Relaxed crystal structures

FeF4 (P21/c), relaxed in r2SCAN+U:
{"group": "P2_1/c", "cell": {"a": 5.565, "b": 4.9, "c": 5.342, "beta": 120.81}, "sites": [["Fe", "2a", 0, 0, 0], ["F", "4e", 0.1201, 0.2995, 0.2834], ["F", "4e", 0.3261, 0.8586, 0.1975]]}

FeF4 (P21/c), relaxed in r2SCAN:
{"group": "P2_1/c", "cell": {"a": 5.541, "b": 4.917, "c": 5.321, "beta": 120.57}, "sites": [["Fe", "2a", 0, 0, 0], ["F", "4e", 0.1175, 0.3025, 0.2834], ["F", "4e", 0.3264, 0.8628, 0.1977]]}

FeF4 (P42/mnm), relaxed in r2SCAN+U:
{"group": "P4_2/mnm", "cell": {"a": 8.12, "c": 3.881}, "sites": [["Fe", "4f", 0.1307, 0.1307, 0], ["F", "4g", 0.1033, -0.1033, 0], ["F", "4g", 0.1188, 0.1188, 0.5], ["F", "8i", 0.3409, 0.12, 0]]}
